Relaxed structures: Si0.78125Ge0.21875/Si0.5625Ge0.4375 on Si0.75Ge0.25(001)

Each layer is strained to the substrate's lattice, and an alloy is one quasirandom cell.

A superlattice of the two layers (Ge28Si68), relaxed in r2SCAN:
96
Lattice="7.7584 0 0 0 7.7584 0 0 0 33.0333" pbc="T T T"
Si 3.885 0.024 0.7
Si 7.754 0.001 0.674
Ge 3.889 3.858 0.687
Si 7.75 3.88 0.672
Si 1.931 0.029 2.015
Si 1.913 3.853 2.038
Si 5.829 7.756 2.047
Si 5.847 3.884 2.07
Si 1.928 1.93 3.397
Si 5.832 1.934 3.404
Ge 1.935 5.83 3.397
Si 5.826 5.827 3.417
Si 3.877 1.913 4.732
Si 0.004 1.934 4.766
Si 3.898 5.848 4.772
Si 7.742 5.827 4.788
Si 3.882 0.014 6.136
Si 7.757 0.006 6.131
Si 0.023 3.876 6.112
Ge 3.857 3.868 6.115
Si 1.932 0.021 7.481
Si 5.828 0.025 7.486
Si 1.911 3.859 7.506
Ge 5.85 3.856 7.513
Si 1.906 1.933 8.857
Si 5.852 1.909 8.88
Ge 1.932 5.826 8.883
Ge 5.826 5.854 8.908
Ge 3.878 1.911 10.224
Si 0.001 1.93 10.255
Si 0.005 5.826 10.306
Si 3.874 5.844 10.278
Si 0.002 0.011 11.634
Si 7.756 3.866 11.629
Si 3.877 7.745 11.644
Ge 3.882 3.891 11.65
Si 1.938 0.024 12.975
Si 5.821 0.003 12.989
Si 1.911 3.853 13.006
Si 5.848 3.874 13.022
Si 1.938 1.925 14.359
Si 5.82 1.928 14.362
Ge 1.93 5.83 14.363
Si 5.828 5.828 14.354
Si 0.002 1.906 15.708
Si 3.877 1.914 15.711
Si 3.908 5.843 15.719
Si 7.729 5.849 15.737
Si 7.75 0.006 17.098
Ge 0.013 3.87 17.083
Ge 3.865 3.879 17.088
Si 3.887 7.757 17.09
Si 1.939 7.736 18.431
Si 5.819 0.01 18.461
Si 1.936 3.899 18.488
Ge 5.822 3.865 18.535
Ge 1.941 1.922 19.842
Si 1.917 5.834 19.82
Si 5.841 5.865 19.844
Si 5.817 1.888 19.887
Si 3.892 1.9 21.238
Si 7.746 1.9 21.232
Si 0.002 5.857 21.198
Ge 3.877 5.858 21.209
Si 3.857 0.02 22.631
Ge 3.888 3.856 22.604
Ge 7.75 3.886 22.57
Si 0.021 7.749 22.6
Ge 5.826 0.003 24.001
Ge 1.931 3.897 24.029
Si 1.931 7.739 23.974
Ge 5.828 3.875 24.06
Ge 1.908 1.891 25.41
Si 5.847 1.92 25.438
Si 5.819 5.836 25.409
Si 1.939 5.864 25.381
Ge 3.897 1.898 26.821
Si 7.74 1.902 26.817
Ge 0.004 5.86 26.786
Ge 3.874 5.863 26.789
Si 7.751 0.021 28.215
Ge 0.023 3.859 28.183
Ge 3.853 3.89 28.213
Si 3.884 7.75 28.253
Si 1.929 3.896 29.609
Ge 5.826 3.88 29.628
Si 1.925 7.743 29.567
Si 5.832 7.758 29.593
Si 1.903 5.831 30.945
Ge 1.935 1.93 30.978
Si 5.824 1.906 30.984
Si 5.853 5.853 30.974
Si 3.908 1.908 32.342
Si 0.004 5.826 32.348
Ge 3.874 5.855 32.316
Si 7.73 1.934 32.362
